Relaxed structures from a DFT study of an O vacancy near the interface of HfO2 on Si(001)

They can include metastable forms and reference structures, such as a clean host or a free molecule. Learned potentials proposed many of the starting structures, and made any amorphous part.

A periodic cell (H4Hf39O89Si104, charge +1, net moment 1 μB), relaxed in r2SCAN:
236
Lattice="10.8885 0 0 0 10.8885 0 -0.3885 -0.5417 31.6355" pbc="T T T"
O 1.334 9.341 0.141
O 1.22 4.157 0.253
Si 7.649 8.375 0.37
Si 0.167 10.472 0.401
Si 5.372 10.706 0.428
Si 2.421 3.064 0.538
Si 7.46 3.168 0.737
Si 5.844 4.961 0.728
Si 0 5.17 0.697
Si 2.396 8.211 0.676
Si 1.247 1.305 1.672
Si 9.334 9.466 1.688
Si 6.55 1.324 1.842
Si 9.318 4 1.943
Si 3.988 4.094 1.924
Si 6.71 6.788 1.887
Si 3.938 9.487 1.868
Si 1.158 6.745 1.98
Si 8.025 -0.033 3.11
Si 2.564 0.005 3.168
Si 10.742 2.582 3.156
Si 5.294 8.114 3.222
Si 10.636 8.145 3.203
Si 5.23 2.647 3.281
Si 2.602 5.43 3.275
Si 8.062 5.462 3.294
Si 9.366 1.285 4.546
Si 1.204 4.004 4.533
Si 1.168 9.515 4.518
Si 6.675 9.504 4.526
Si 3.885 1.304 4.625
Si 6.638 4.054 4.572
Si 3.927 6.795 4.623
Si 9.393 6.794 4.655
Si 5.301 -0.052 5.918
Si 10.711 -0.051 5.929
Si 8.016 2.678 5.905
Si 10.769 5.389 5.929
Si 2.53 8.159 5.918
Si 7.996 8.158 5.946
Si 2.537 2.683 5.954
Si 5.281 5.405 5.954
Si 1.172 1.321 7.292
Si 6.65 1.321 7.287
Si 3.911 4.045 7.314
Si 9.378 4.042 7.267
Si 1.213 6.765 7.306
Si 6.643 6.786 7.292
Si 3.919 9.492 7.273
Si 9.361 9.492 7.318
Si 2.56 -0.032 8.62
Si 10.72 2.693 8.649
Si 8.023 5.418 8.614
Si 5.263 8.126 8.644
Si 7.998 -0.035 8.675
Si 5.286 2.677 8.659
Si 2.566 5.411 8.687
Si 10.72 8.118 8.664
Si 3.894 1.314 10.009
Si 9.37 1.344 10.015
Si 1.187 4.038 10.036
Si 6.667 4.074 9.977
Si 9.362 6.746 10.024
Si 3.942 6.77 10.04
Si 1.221 9.493 9.989
Si 6.607 9.483 10.021
Si -0.123 -0.014 11.338
Si 8.024 2.743 11.348
Si 5.232 -0.043 11.382
Si 2.55 2.67 11.395
Si 5.313 5.39 11.379
Si 10.728 5.403 11.408
Si 2.57 8.144 11.368
Si 7.951 8.081 11.36
Si 6.585 1.421 12.629
Si 9.359 9.489 12.584
Si 3.943 4.027 12.728
Si 1.248 6.764 12.728
Si 1.201 1.319 12.795
Si 9.371 4.053 12.797
Si 6.629 6.722 12.808
Si 3.887 9.479 12.793
Si 7.992 0.039 13.808
Si 10.694 8.146 13.956
Si 5.275 2.689 14.139
Si 2.653 5.408 14.1
Si 5.224 8.076 14.145
Si 2.548 -0.034 14.197
Si -0.119 2.72 14.172
Si 8 5.363 14.207
Si 6.686 9.588 15.152
Si 9.242 1.316 15.301
Si 9.473 6.763 15.408
Si 1.123 9.416 15.432
Si 1.318 4.088 15.524
Si 3.966 1.299 15.576
Si 6.599 4.016 15.613
Si 3.927 6.719 15.647
Si 8.119 8.337 16.43
Si 10.327 10.597 16.555
Si 0.342 5.868 16.712
Si 1.987 7.618 16.663
Si 5.562 -0.02 16.752
Si 7.687 2.285 16.791
Si 2.919 2.964 16.902
Si 5.15 5.198 17.111
O 9.178 9.484 17.207
O 6.646 1.097 17.344
O 6.989 7.642 17.334
O 4.04 4.013 17.606
O 10.579 0.43 18.023
H 8.387 2.831 17.981
O 5.013 9.884 17.974
H 2.157 8.05 18.069
O -0.02 5.426 18.228
O 2.362 2.339 18.316
O 5.742 5.756 18.543
Hf 5.966 8.003 19.016
Hf 9.209 10.239 19.299
Hf 0.976 1.4 19.448
O 7.698 8.991 19.409
O 1.663 10.3 19.541
O 3.9 7.894 19.581
Hf 3.671 10.004 19.693
O 10.561 2.846 19.788
O 8.07 0.909 19.891
O 4.309 1.071 19.938
O 8.57 6.165 19.856
O 5.952 3.023 20.031
Hf 10.106 4.865 19.954
Hf 3.914 3.18 20.155
O 10.099 8.752 20.297
Hf 6.806 4.968 20.432
O 2.46 4.573 20.474
O 8.483 3.791 20.646
O 5.468 9.745 20.636
O 6.5 7.141 20.748
O 10.472 0.385 20.786
Hf 6.228 0.923 20.769
O 4.793 5.077 21.043
O 2.066 1.973 21.063
Hf 3.321 6.627 21.124
Hf 8.371 7.844 21.153
Hf 9.192 2.03 21.369
O 0.327 5.289 21.539
Hf 0.85 9.589 21.456
O 1.498 7.653 21.574
O 2.94 10.078 21.631
O 7.608 9.912 21.873
O 7.293 1.965 22.19
O 4.018 2.907 22.216
Hf 1.655 3.809 22.26
O 4.399 7.675 22.335
O 9.119 6.357 22.437
O 6.872 4.952 22.498
O 5.238 0.501 22.648
O -0.229 2.831 22.555
Hf 3.201 0.889 22.715
Hf 5.673 9.119 22.742
O 10.157 8.741 22.844
O 3.016 5.453 22.937
Hf 0.143 6.782 22.985
Hf 4.983 4.547 23.205
O 1.061 -0.267 23.266
O 7.391 7.977 23.255
O 9.205 0.802 23.395
O 2.036 2.26 23.673
Hf 8.596 9.795 23.652
O 0.853 5.032 24.034
Hf 7.802 6.023 24.011
Hf 0.211 1.463 24.056
Hf 6.764 1.514 24.098
O 1.619 7.738 24.337
O 5.914 3.255 24.415
O 6.671 10.379 24.422
O 3.31 -0.238 24.481
O 5.706 6.002 24.524
O 4.961 8.597 24.766
O 9.926 6.654 24.874
Hf 2.578 6.002 24.95
O 3.619 4.261 25.114
O 8.532 4.42 25.194
Hf 1.679 9.593 25.244
O 0.233 2.827 25.519
O 5.136 1.341 25.621
Hf 10.518 4.76 25.68
O 8.854 9.663 25.677
O 0.723 0.394 25.792
O 7.97 1.545 25.793
O 7.645 7.019 25.886
Hf 4.784 10.284 25.901
Hf 5.656 7.26 26.105
Hf 4.391 3.015 26.397
O 1.291 5.726 26.546
O 3.62 6.828 26.499
Hf 9.376 7.929 26.469
O 0.349 8.711 26.722
O 3.059 9.505 26.788
Hf 7.808 3.337 26.862
O 5.949 4.212 26.899
O 6.242 9.219 27.051
Hf 7.978 -0.063 27.337
Hf 0.493 1.817 27.346
O 2.484 2.713 27.344
O 9.814 3.506 27.332
O 9.807 0.518 27.864
O 4.499 0.345 27.957
O 7.113 1.764 28.067
Hf 2.3 6.69 28.119
O 6.074 6.753 28.125
O 8.897 8.897 28.196
O 1.427 0.228 28.531
O 4.712 2.979 28.742
O 7.866 4.403 28.724
O 3.631 5.312 28.722
Hf -0.073 9.729 28.7
Hf 3.131 9.95 28.816
Hf 5.85 4.916 28.89
O 1.636 8.475 28.996
O 0.504 2.928 29.13
Hf 10.11 4.543 29.117
O 1.119 5.372 29.135
O 6.936 -0.406 29.183
Hf 2.499 3.618 29.162
O 4.379 8.468 29.244
Hf 6.364 8.502 29.19
Hf 5.622 1.198 29.305
O 7.494 7.358 30.47
O 10.213 10.24 30.515
O 4.437 -0.02 30.649
O 2.79 2.421 30.727
O 5.387 4.844 30.797
H 7.262 2.298 30.883
O 9.759 5.092 30.967
H 2.645 6.985 31.148
O 6.099 9.019 31.547

A periodic cell (H4Hf39O89Si104, charge +2), relaxed in r2SCAN:
236
Lattice="10.8885 0 0 0 10.8885 0 -0.3885 -0.5417 31.6355" pbc="T T T"
O 1.092 4.167 0.135
O 1.286 9.363 0.131
Si 7.643 8.385 0.383
Si 0.118 10.489 0.432
Si 5.332 10.683 0.39
Si 2.295 3.085 0.486
Si 10.801 5.216 0.628
Si 7.43 3.15 0.718
Si 5.852 4.957 0.727
Si 2.349 8.23 0.674
Si 1.192 1.328 1.679
Si 9.296 9.48 1.716
Si 6.502 1.312 1.806
Si 3.921 4.106 1.837
Si 9.275 4.025 1.911
Si 1.102 6.748 1.948
Si 6.678 6.802 1.887
Si 3.899 9.498 1.859
Si 7.976 -0.019 3.113
Si 10.695 2.614 3.148
Si 2.532 0.026 3.16
Si 5.172 2.661 3.224
Si 2.56 5.436 3.235
Si 5.256 8.127 3.216
Si 10.603 8.145 3.204
Si 8.027 5.472 3.288
Si 9.322 1.306 4.537
Si 1.175 4.019 4.522
Si 6.59 4.056 4.542
Si 1.137 9.525 4.507
Si 6.638 9.511 4.527
Si 3.856 1.323 4.61
Si 3.884 6.796 4.601
Si 9.361 6.797 4.656
Si 5.268 -0.038 5.911
Si 10.677 -0.038 5.914
Si 2.507 2.695 5.946
Si 7.97 2.69 5.894
Si 5.244 5.41 5.936
Si 10.742 5.397 5.928
Si 2.498 8.165 5.907
Si 7.965 8.164 5.944
Si 1.144 1.327 7.283
Si 6.62 1.327 7.286
Si 9.345 4.046 7.259
Si 3.884 4.051 7.309
Si 1.188 6.773 7.304
Si 6.612 6.786 7.283
Si 3.89 9.497 7.265
Si 9.335 9.5 7.311
Si 2.533 -0.028 8.617
Si 10.692 2.696 8.643
Si 7.996 5.423 8.611
Si 5.237 8.13 8.638
Si 7.974 -0.029 8.673
Si 5.259 2.684 8.659
Si 2.542 5.418 8.685
Si 10.696 8.127 8.662
Si 3.871 1.315 10.009
Si 9.349 1.345 10.017
Si 1.164 4.039 10.032
Si 6.646 4.075 9.98
Si 9.34 6.75 10.023
Si 3.923 6.771 10.041
Si 1.2 9.496 9.993
Si 6.587 9.484 10.017
Si 10.747 -0.012 11.345
Si 5.216 -0.042 11.381
Si 2.528 2.672 11.397
Si 8.007 2.744 11.354
Si 5.294 5.39 11.385
Si 10.71 5.405 11.408
Si 2.554 8.145 11.373
Si 7.932 8.083 11.362
Si 6.571 1.417 12.635
Si 9.344 9.485 12.591
Si 3.926 4.023 12.735
Si 1.236 6.759 12.734
Si 1.185 1.319 12.803
Si 9.36 4.052 12.803
Si 6.618 6.719 12.814
Si 3.878 9.478 12.798
Si 7.982 0.037 13.819
Si 10.684 8.14 13.963
Si 5.259 2.683 14.147
Si 2.641 5.402 14.114
Si 2.539 -0.035 14.201
Si -0.13 2.722 14.185
Si 7.992 5.361 14.217
Si 5.216 8.075 14.153
Si 6.684 9.581 15.166
Si 9.233 1.313 15.315
Si 9.477 6.751 15.422
Si 1.121 9.41 15.432
Si 1.314 4.078 15.549
Si 3.958 1.287 15.593
Si 6.593 4.005 15.618
Si 3.923 6.715 15.659
Si 8.13 8.334 16.436
Si 10.34 10.603 16.561
Si 0.345 5.861 16.74
Si 1.986 7.619 16.677
Si 5.556 -0.035 16.77
Si 7.674 2.274 16.807
Si 2.924 2.954 16.929
Si 5.15 5.186 17.118
O 9.192 9.484 17.223
O 6.634 1.085 17.371
O 7.008 7.633 17.351
O 4.045 4.006 17.623
O 10.612 0.43 18.037
H 8.373 2.826 17.996
O 5.015 9.86 17.999
H 2.161 8.069 18.079
O -0.005 5.417 18.265
O 2.389 2.332 18.361
O 5.749 5.736 18.559
Hf 5.972 7.984 19.013
Hf 9.243 10.217 19.301
O 7.711 8.982 19.428
Hf 1.001 1.389 19.471
O 3.909 7.854 19.608
O 1.676 10.293 19.572
Hf 3.673 9.967 19.716
O 8.1 0.885 19.89
O 4.331 1.03 19.946
O 10.607 2.846 19.852
O 8.578 6.145 19.857
O 5.971 2.989 20.025
Hf 10.128 4.862 19.989
Hf 3.953 3.124 20.214
O 10.112 8.743 20.343
Hf 6.821 4.933 20.414
O 2.518 4.535 20.533
O 8.503 3.769 20.647
O 5.479 9.694 20.646
Hf 6.253 0.845 20.75
O 6.503 7.108 20.747
O 10.49 0.379 20.788
O 2.095 1.962 21.134
O 4.846 5.016 21.114
Hf 8.368 7.819 21.13
Hf 3.369 6.587 21.151
Hf 9.21 2.005 21.379
Hf 0.868 9.609 21.494
O 0.384 5.276 21.572
O 1.555 7.654 21.606
O 2.952 10.075 21.665
O 7.6 9.927 21.912
O 7.276 1.936 22.161
O 4.109 2.815 22.316
Hf 1.666 3.795 22.296
O 9.189 6.373 22.411
O 4.42 7.644 22.367
O 6.939 4.918 22.508
O -0.247 2.851 22.615
O 5.227 0.419 22.661
Hf 5.692 9.097 22.748
Hf 3.15 0.865 22.799
O 10.262 8.767 22.921
O 3.113 5.37 22.979
Hf 0.217 6.794 22.991
O 1.067 -0.139 23.244
O 7.434 7.957 23.23
Hf 5.086 4.459 23.253
O 9.238 0.757 23.352
Hf 8.64 9.748 23.693
O 1.988 2.298 23.792
Hf 6.704 1.402 24.005
Hf 7.867 6.027 23.97
Hf 0.144 1.53 24.14
O 0.93 5.042 24.086
O 1.722 7.686 24.382
O 3.276 -0.329 24.506
O 5.73 5.974 24.53
O 6.673 10.303 24.47
O 6.255 3.264 24.575
O 9.995 6.71 24.83
O 4.96 8.555 24.788
Hf 2.746 5.966 24.955
O 3.758 4.164 25.146
O 8.662 4.473 25.16
Hf 1.671 9.524 25.28
O 5.02 1.315 25.442
O 8.023 1.412 25.659
Hf -0.284 4.907 25.719
O 8.905 9.623 25.699
O 0.76 0.39 25.777
O -0.125 2.847 25.834
O 7.692 7.025 25.828
Hf 4.773 10.246 25.896
Hf 5.729 7.255 26.108
Hf 4.38 2.886 26.47
Hf 7.652 3.248 26.467
O 1.507 5.635 26.548
O 3.743 6.776 26.559
Hf 9.422 7.802 26.561
O 0.382 8.684 26.771
O 3.05 9.43 26.812
O 5.922 4.177 26.996
O 6.271 9.216 27.056
Hf 7.985 -0.119 27.247
O 2.496 2.635 27.325
Hf 0.583 1.618 27.389
O 10.012 6.021 27.464
O 6.87 1.68 27.784
O 4.437 0.354 27.909
O 9.807 0.475 27.878
O 8.641 3.828 28.071
O 6.213 6.713 28.142
Hf 2.299 6.76 28.092
O 8.878 8.872 28.229
O 1.43 0.174 28.607
O 4.614 2.977 28.793
O 0.391 3.081 28.808
O 3.619 5.353 28.783
Hf -0.12 9.686 28.774
Hf 5.537 4.972 28.859
Hf 3.163 9.902 28.864
Hf 10.136 4.739 29.05
O 1.628 8.469 29.046
Hf 2.421 3.627 29.117
O 6.95 -0.385 29.183
Hf 5.63 1.175 29.246
O 1.238 5.417 29.199
O 4.416 8.402 29.176
Hf 6.434 8.506 29.201
O 7.562 7.395 30.486
O 10.15 10.267 30.545
O 4.383 -0.08 30.581
O 2.594 2.394 30.638
H 7.204 2.321 30.836
O 5.551 4.842 30.781
O 9.68 5.191 30.895
H 2.613 7.017 31.148
O 6.069 9 31.506

A periodic cell (H4Hf39O89Si104), relaxed in r2SCAN:
236
Lattice="10.8885 0 0 0 10.8885 0 -0.3885 -0.5417 31.6355" pbc="T T T"
O 1.351 9.365 0.155
O 1.2 4.173 0.256
Si 7.656 8.397 0.391
Si 0.169 10.482 0.399
Si 5.396 10.74 0.437
Si 2.402 3.087 0.536
Si 10.876 5.218 0.629
Si 7.456 3.192 0.733
Si 5.834 4.983 0.718
Si 2.412 8.231 0.681
Si 1.238 1.326 1.671
Si 9.344 9.483 1.702
Si 6.558 1.355 1.858
Si 9.318 4.045 1.909
Si 3.981 4.112 1.92
Si 6.702 6.806 1.891
Si 3.949 9.518 1.867
Si 1.154 6.76 1.961
Si 8.032 -0.009 3.116
Si 10.733 2.617 3.137
Si 2.563 0.027 3.164
Si 5.291 8.137 3.224
Si 10.645 8.159 3.203
Si 5.228 2.672 3.284
Si 2.596 5.452 3.266
Si 8.061 5.481 3.287
Si 9.37 1.316 4.542
Si 1.201 4.025 4.525
Si 1.172 9.534 4.517
Si 6.678 9.524 4.525
Si 3.884 1.325 4.623
Si 6.639 4.076 4.572
Si 3.922 6.815 4.618
Si 9.393 6.811 4.65
Si 5.3 -0.034 5.915
Si 10.713 -0.027 5.922
Si 2.534 2.703 5.949
Si 8.014 2.697 5.904
Si 10.767 5.406 5.925
Si 2.53 8.177 5.918
Si 7.998 8.175 5.943
Si 5.279 5.427 5.95
Si 1.174 1.339 7.289
Si 6.649 1.337 7.286
Si 3.911 4.062 7.309
Si 9.378 4.058 7.266
Si 1.212 6.781 7.303
Si 6.644 6.804 7.289
Si 3.921 9.508 7.272
Si 9.363 9.512 7.312
Si 2.56 -0.017 8.619
Si 10.72 2.708 8.646
Si 8.022 5.434 8.612
Si 5.263 8.142 8.643
Si 7.998 -0.02 8.672
Si 5.284 2.693 8.655
Si 2.565 5.426 8.684
Si 10.719 8.135 8.66
Si 3.895 1.328 10.008
Si 9.37 1.357 10.013
Si 1.187 4.051 10.034
Si 6.667 4.088 9.974
Si 3.943 6.782 10.037
Si 9.362 6.761 10.022
Si 1.221 9.507 9.986
Si 6.609 9.497 10.019
Si -0.124 -0.003 11.337
Si 8.023 2.754 11.345
Si 5.233 -0.031 11.38
Si 2.549 2.681 11.394
Si 5.312 5.401 11.377
Si 10.727 5.414 11.404
Si 7.951 8.093 11.36
Si 2.569 8.156 11.366
Si 6.587 1.431 12.627
Si 9.36 9.499 12.585
Si 3.944 4.037 12.726
Si 1.248 6.774 12.726
Si 1.2 1.327 12.794
Si 9.37 4.062 12.794
Si 6.63 6.731 12.807
Si 3.888 9.489 12.79
Si 7.993 0.047 13.81
Si 10.693 8.151 13.957
Si 5.276 2.697 14.135
Si 2.653 5.416 14.097
Si 5.223 8.085 14.143
Si 2.548 -0.028 14.194
Si -0.121 2.728 14.17
Si 8.001 5.371 14.207
Si 6.688 9.594 15.152
Si 9.245 1.321 15.304
Si 9.474 6.767 15.411
Si 1.125 9.419 15.43
Si 1.319 4.092 15.518
Si 3.968 1.303 15.569
Si 6.6 4.022 15.61
Si 3.929 6.725 15.644
Si 8.116 8.34 16.433
Si 10.33 10.599 16.558
Si 0.344 5.866 16.716
Si 1.988 7.62 16.663
Si 5.558 -0.019 16.752
Si 7.686 2.29 16.792
Si 2.916 2.961 16.896
Si 5.148 5.201 17.109
O 9.182 9.483 17.199
O 6.641 1.103 17.333
O 6.982 7.646 17.329
O 4.034 4.017 17.578
O 10.59 0.423 18.021
H 8.385 2.835 17.982
O 5.007 9.884 17.963
H 2.167 8.054 18.066
O -0.014 5.413 18.225
O 2.353 2.319 18.293
O 5.741 5.753 18.537
Hf 5.977 7.993 19.036
Hf 9.23 10.222 19.305
O 7.719 8.973 19.407
Hf 0.996 1.387 19.462
O 1.671 10.283 19.538
O 3.908 7.878 19.578
Hf 3.676 9.988 19.7
O 10.574 2.829 19.786
O 8.083 0.887 19.88
O 4.326 1.052 19.929
O 8.577 6.145 19.851
O 5.971 3.005 20.026
Hf 10.111 4.849 19.962
Hf 3.937 3.16 20.203
O 10.116 8.732 20.299
Hf 6.826 4.95 20.442
O 2.475 4.547 20.486
O 5.489 9.718 20.619
O 8.5 3.768 20.652
O 10.485 0.367 20.784
Hf 6.244 0.889 20.768
O 6.517 7.125 20.752
O 4.811 5.05 21.048
O 2.086 1.957 21.07
Hf 3.336 6.606 21.137
Hf 8.386 7.843 21.174
Hf 9.208 2.002 21.378
O 0.336 5.271 21.538
Hf 0.859 9.565 21.473
O 1.518 7.632 21.582
O 2.952 10.061 21.631
O 7.624 9.883 21.886
O 7.308 1.934 22.176
O 4.055 2.866 22.239
Hf 1.653 3.801 22.282
O 4.416 7.662 22.329
O 9.132 6.345 22.429
O 6.895 4.948 22.491
O 5.248 0.458 22.644
O -0.227 2.81 22.562
Hf 3.203 0.86 22.741
O 10.177 8.726 22.845
Hf 5.697 9.104 22.751
O 3.042 5.421 22.933
Hf 0.155 6.756 23.003
Hf 5.019 4.516 23.224
O 1.075 -0.271 23.262
O 7.412 7.962 23.265
O 9.215 0.763 23.4
O 2.037 2.245 23.679
Hf 8.619 9.748 23.716
O 0.866 5.027 24.034
Hf 7.825 6.006 24.022
Hf 0.212 1.45 24.085
Hf 6.794 1.489 24.09
O 1.63 7.713 24.346
O 6.02 3.255 24.396
O 6.68 10.356 24.443
O 3.303 -0.261 24.492
O 5.715 5.993 24.517
O 4.967 8.591 24.755
Hf 2.611 5.968 24.944
O 9.93 6.641 24.863
O 3.666 4.219 25.095
O 8.536 4.399 25.177
Hf 1.674 9.56 25.267
O 0.241 2.811 25.547
O 5.124 1.348 25.576
Hf 10.5 4.757 25.732
O 8.883 9.587 25.706
O 0.719 0.359 25.797
O 7.997 1.513 25.769
O 7.644 7.012 25.879
Hf 4.8 10.282 25.89
Hf 5.655 7.253 26.103
Hf 4.364 2.981 26.43
O 1.374 5.619 26.521
O 3.629 6.826 26.488
Hf 9.403 7.762 26.577
Hf 7.78 3.315 26.831
O 0.36 8.653 26.754
O 3.073 9.484 26.789
O 5.917 4.201 26.893
O 6.243 9.21 27.042
Hf 8.006 -0.117 27.302
O 9.761 3.417 27.338
Hf 0.474 1.808 27.371
O 2.493 2.684 27.35
O 4.499 0.348 27.931
O 9.82 0.473 27.869
O 7.105 1.732 28.016
Hf 2.241 6.651 28.09
O 6.077 6.754 28.123
O 8.887 8.871 28.22
O 1.429 0.206 28.551
O 7.828 4.384 28.715
O 3.627 5.303 28.678
Hf -0.065 9.696 28.701
O 4.722 2.967 28.762
Hf 3.141 9.93 28.798
Hf 5.82 4.911 28.874
Hf 10.041 4.629 29.006
O 1.67 8.461 29.008
O 0.503 2.963 29.083
O 6.957 -0.414 29.174
Hf 2.469 3.624 29.161
O 1.154 5.355 29.177
Hf 6.414 8.499 29.18
Hf 5.639 1.186 29.277
O 4.446 8.53 29.304
O 7.503 7.366 30.502
O 10.206 10.227 30.517
O 4.475 0.033 30.676
O 2.77 2.434 30.736
O 5.362 4.871 30.795
H 7.263 2.304 30.887
O 9.775 5.168 30.905
H 2.669 7.006 31.162
O 6.135 9.059 31.596

A periodic cell (H4Hf39O89Si104, charge +2), relaxed in r2SCAN:
236
Lattice="10.8885 0 0 0 10.8885 0 -0.3885 -0.5417 31.6355" pbc="T T T"
O 1.087 4.167 0.123
O 1.28 9.343 0.117
Si 7.629 8.348 0.362
Si 0.115 10.474 0.421
Si 5.328 10.659 0.374
Si 2.283 3.074 0.474
Si 10.821 5.231 0.638
Si 7.431 3.138 0.71
Si 5.847 4.943 0.692
Si 2.349 8.22 0.664
Si 1.187 1.315 1.67
Si 9.289 9.457 1.692
Si 6.505 1.294 1.789
Si 3.921 4.091 1.817
Si 9.279 4.024 1.895
Si 6.667 6.779 1.875
Si 3.895 9.489 1.851
Si 1.121 6.744 1.962
Si 7.977 -0.038 3.096
Si 10.695 2.608 3.136
Si 2.53 0.018 3.152
Si 5.173 2.646 3.206
Si 2.574 5.42 3.233
Si 5.256 8.115 3.206
Si 10.6 8.138 3.196
Si 8.025 5.46 3.277
Si 9.323 1.294 4.522
Si 1.178 4.007 4.514
Si 6.59 4.042 4.53
Si 1.136 9.517 4.499
Si 6.64 9.499 4.517
Si 3.858 1.314 4.6
Si 3.891 6.785 4.597
Si 9.361 6.786 4.646
Si 5.271 -0.048 5.901
Si 10.679 -0.044 5.906
Si 2.511 2.685 5.938
Si 7.972 2.678 5.883
Si 5.251 5.399 5.929
Si 10.744 5.388 5.918
Si 2.5 8.155 5.898
Si 7.968 8.154 5.935
Si 9.348 4.035 7.249
Si 1.148 1.318 7.276
Si 6.623 1.318 7.278
Si 3.888 4.043 7.302
Si 1.19 6.764 7.296
Si 6.617 6.776 7.276
Si 3.893 9.488 7.256
Si 9.338 9.493 7.303
Si 2.537 -0.036 8.61
Si 10.696 2.689 8.636
Si 8.002 5.414 8.605
Si 5.242 8.122 8.63
Si 7.979 -0.036 8.666
Si 5.264 2.676 8.652
Si 2.547 5.41 8.678
Si 10.701 8.12 8.655
Si 3.877 1.308 10.003
Si 9.354 1.338 10.011
Si 1.169 4.033 10.026
Si 6.652 4.068 9.974
Si 9.346 6.742 10.016
Si 3.928 6.765 10.035
Si 1.206 9.489 9.987
Si 6.592 9.476 10.011
Si -0.135 -0.018 11.339
Si 8.013 2.738 11.349
Si 5.223 -0.048 11.376
Si 2.535 2.666 11.391
Si 5.301 5.385 11.379
Si 10.717 5.399 11.403
Si 2.561 8.14 11.368
Si 7.939 8.077 11.356
Si 6.579 1.412 12.632
Si 9.351 9.48 12.587
Si 3.933 4.017 12.73
Si 1.243 6.755 12.73
Si 1.192 1.314 12.798
Si 9.367 4.048 12.799
Si 6.625 6.715 12.809
Si 3.885 9.473 12.794
Si 7.99 0.033 13.817
Si 10.692 8.136 13.96
Si 5.268 2.679 14.144
Si 2.65 5.398 14.11
Si 5.225 8.071 14.15
Si 2.548 -0.038 14.197
Si -0.122 2.717 14.182
Si 8 5.358 14.213
Si 6.692 9.578 15.166
Si 9.243 1.309 15.314
Si 9.485 6.749 15.42
Si 1.129 9.407 15.43
Si 1.323 4.075 15.545
Si 3.966 1.285 15.591
Si 6.602 4.003 15.615
Si 3.933 6.712 15.655
Si 8.142 8.334 16.437
Si 10.351 10.601 16.564
Si 0.355 5.859 16.735
Si 1.996 7.616 16.673
Si 5.564 -0.035 16.768
Si 7.683 2.272 16.803
Si 2.934 2.953 16.927
Si 5.16 5.185 17.117
O 9.204 9.482 17.227
O 6.643 1.085 17.369
O 7.021 7.636 17.355
O 4.054 4.005 17.624
O 10.626 0.426 18.041
H 8.384 2.824 17.992
O 5.025 9.865 18.002
H 2.173 8.063 18.076
O 0.009 5.417 18.262
O 2.397 2.333 18.36
O 5.76 5.736 18.558
Hf 5.986 7.99 19.016
Hf 9.259 10.213 19.308
O 7.728 8.98 19.436
Hf 1.016 1.389 19.475
O 3.923 7.86 19.609
O 1.687 10.293 19.582
Hf 3.686 9.969 19.723
O 8.114 0.88 19.889
O 4.337 1.036 19.95
O 10.623 2.847 19.851
O 8.6 6.149 19.867
O 5.983 2.992 20.021
Hf 10.149 4.864 19.989
Hf 3.966 3.131 20.212
Hf 6.838 4.94 20.41
O 10.126 8.744 20.359
O 2.535 4.543 20.535
O 8.519 3.77 20.632
O 5.496 9.704 20.647
Hf 6.263 0.856 20.744
O 6.519 7.11 20.744
O 10.503 0.383 20.799
O 2.107 1.972 21.136
O 4.866 5.018 21.117
Hf 8.381 7.817 21.143
Hf 3.384 6.591 21.154
Hf 9.223 2.013 21.372
Hf 0.881 9.613 21.505
O 0.4 5.279 21.576
O 1.571 7.66 21.609
O 2.966 10.084 21.676
O 7.618 9.918 21.926
O 7.293 1.945 22.145
O 4.126 2.824 22.319
Hf 1.686 3.804 22.303
O 9.209 6.373 22.429
O 4.439 7.653 22.358
O 6.966 4.936 22.498
O -0.24 2.854 22.618
O 5.248 0.434 22.662
Hf 3.172 0.882 22.796
Hf 5.707 9.102 22.751
O 10.276 8.768 22.938
O 3.14 5.383 22.979
Hf 0.24 6.796 22.999
Hf 5.113 4.468 23.248
O 7.447 7.947 23.241
O 1.069 -0.142 23.261
O 9.215 0.773 23.392
Hf 8.651 9.741 23.707
O 1.994 2.304 23.795
Hf 6.757 1.41 24
Hf 7.895 6.018 23.989
Hf 0.153 1.536 24.149
O 0.966 5.044 24.085
O 1.742 7.693 24.384
O 3.292 -0.272 24.515
O 6.398 3.297 24.538
O 5.744 5.975 24.524
O 6.675 10.312 24.479
O 10.023 6.692 24.837
O 4.958 8.571 24.77
Hf 2.776 5.976 24.969
O 3.756 4.14 25.125
O 8.688 4.496 25.289
Hf 1.68 9.538 25.275
O 5.072 1.377 25.473
O 7.999 1.429 25.702
Hf -0.209 4.91 25.737
O 8.883 9.619 25.711
O 0.778 0.418 25.79
O -0.132 2.848 25.843
O 7.705 7.039 25.821
Hf 4.802 10.276 25.873
Hf 5.737 7.27 26.099
Hf 4.272 2.871 26.514
Hf 7.561 3.273 26.453
O 3.773 6.79 26.547
O 1.554 5.652 26.58
Hf 9.439 7.804 26.553
O 0.365 8.737 26.733
O 3.067 9.457 26.788
O 5.805 4.142 26.889
O 6.251 9.19 27.057
Hf 7.997 -0.133 27.289
Hf 0.556 1.614 27.417
O 2.422 2.666 27.403
O 9.978 5.968 27.448
O 4.469 0.356 27.884
O 9.814 0.45 27.897
O 7.017 1.695 27.896
O 6.193 6.684 28.118
Hf 2.458 6.71 28.182
O 8.918 8.837 28.237
O 8.023 4.218 28.377
O 1.436 0.172 28.616
O 0.162 3.142 28.731
O 4.698 2.923 28.792
Hf 5.883 4.84 28.834
O 3.723 5.246 28.765
Hf -0.097 9.651 28.777
Hf 3.159 9.905 28.824
O 1.642 8.458 29.017
Hf 9.952 4.772 29.058
O 4.336 8.32 29.134
O 6.94 -0.455 29.169
Hf 2.391 3.703 29.153
O 1.222 5.417 29.208
Hf 6.364 8.454 29.193
Hf 5.658 1.161 29.251
O 7.523 7.346 30.461
O 10.152 10.263 30.538
O 4.39 -0.12 30.553
O 2.558 2.39 30.615
H 7.215 2.298 30.835
O 5.577 4.825 30.753
O 9.715 5.268 30.923
H 2.614 7.002 31.139
O 6.043 8.956 31.488
